Relaxed structures: Fm-3m LiBr(100) on Fd-3m MgAl2O4(100)

2 cells of LiBr(100) on 1 of MgAl2O4(100), with [010] along [011]; the film is strained by +4.8% and +4.8% in the plane and −2.8% along its normal. The learned potential PET-MAD placed the film on the substrate, for up to three pairs of terminations. DFT then relaxed up to 6 Å on each side of the interface, with the rest of the substrate held and the rest of the film rigid, and the same atoms of each slab alone.

The interface (18 Al, 14 Br, 14 Li, 9 Mg and 36 O atoms), relaxed in r2SCAN+rVV10:
91
Lattice="5.7005 0 0 0 5.7005 0 0 0 50.4" pbc="T T F"
O 1.285 3.203 7.127
O 4.088 4.568 7.675
Al 5.66 3.941 7.761
Mg 2.751 3.095 8.298
O 5.614 1.124 9.371
Al 4.183 5.614 9.41
O 2.785 1.272 9.477
O 0.094 4.374 9.501
Al 1.347 0.054 9.735
O 2.715 4.439 9.747
Mg 0.008 2.702 10.541
O 4.086 0.012 11.42
O 1.56 0.078 11.539
Al 2.87 1.448 11.564
Al 2.835 4.282 11.584
O 1.573 2.844 11.687
O 4.125 2.849 11.664
Mg 5.639 5.698 12.587
O 2.85 1.578 13.478
O 2.85 4.122 13.478
Al 1.425 2.85 13.586
Al 4.275 2.85 13.586
O 0 1.578 13.694
O 0 4.122 13.694
Mg 2.85 0 14.594
O 1.272 2.85 15.493
O 4.429 2.85 15.493
Al 0 1.425 15.601
Al 0 4.275 15.601
O 1.272 0 15.71
O 4.429 0 15.71
Mg 2.85 2.85 16.609
O 0 1.272 17.509
O 0 4.429 17.509
Al 1.425 0 17.617
Al 4.275 0 17.617
O 2.85 1.272 17.725
O 2.85 4.429 17.725
Mg 0 2.85 18.625
O 1.578 0 19.524
O 4.122 0 19.524
Al 2.85 1.425 19.632
Al 2.85 4.275 19.632
O 1.578 2.85 19.741
O 4.122 2.85 19.741
Mg 5.699 5.636 20.637
O 2.857 1.569 21.538
Al 1.428 2.837 21.644
O 2.85 4.128 21.562
O 5.656 1.564 21.672
Al 4.259 2.868 21.654
O 0.004 4.077 21.794
Mg 2.946 0.012 22.719
Al 5.643 1.331 23.467
O 1.272 2.721 23.502
O 4.422 2.776 23.68
O 1.292 0.067 23.786
Al 0.039 4.186 23.797
O 4.563 5.615 23.772
Mg 2.719 2.728 24.859
O 0.817 4.095 25.566
Al 1.573 5.656 25.575
O 2.751 1.118 25.858
Li 0.241 3.593 27.251
Br 0.162 1.007 27.426
Br 3.381 3.923 27.38
Li 3.381 1.222 27.523
Br 0.405 3.838 30.024
Li 3.16 3.852 30.049
Li 0.456 0.876 30.095
Br 3.179 1 30.079
Br 0.368 0.991 32.696
Li 3.219 0.991 32.696
Li 0.368 3.841 32.696
Br 3.219 3.841 32.696
Li 0.368 0.991 35.343
Br 3.219 0.991 35.343
Br 0.368 3.841 35.343
Li 3.219 3.841 35.343
Br 0.368 0.991 37.989
Li 3.219 0.991 37.989
Li 0.368 3.841 37.989
Br 3.219 3.841 37.989
Br 3.217 0.988 40.597
Br 0.367 3.838 40.597
Li 0.386 1.002 40.675
Li 3.237 3.853 40.675
Li 3.222 0.997 43.115
Li 0.371 3.847 43.115
Br 0.371 0.99 43.321
Br 3.221 3.84 43.321

The strained slab of Fm-3m LiBr(100) alone (14 Br and 14 Li atoms), relaxed in r2SCAN+rVV10:
28
Lattice="5.7005 0 0 0 5.7005 0 0 0 30.24" pbc="T T F"
Br 0.323 0.993 7.14
Br 3.21 3.857 7.148
Li 3.408 0.768 7.373
Li 0.339 3.693 7.353
Li 0.416 0.948 9.782
Li 3.197 3.809 9.794
Br 3.188 0.999 9.868
Br 0.364 3.847 9.867
Br 0.359 0.984 12.475
Li 3.21 0.984 12.475
Li 0.359 3.834 12.475
Br 3.21 3.834 12.475
Li 0.359 0.984 15.122
Br 3.21 0.984 15.122
Br 0.359 3.834 15.122
Li 3.21 3.834 15.122
Br 0.359 0.984 17.768
Li 3.21 0.984 17.768
Li 0.359 3.834 17.768
Br 3.21 3.834 17.768
Br 3.208 0.981 20.376
Br 0.358 3.832 20.376
Li 0.377 0.996 20.454
Li 3.228 3.846 20.454
Li 3.213 0.99 22.894
Li 0.362 3.841 22.894
Br 0.362 0.983 23.101
Br 3.212 3.834 23.101
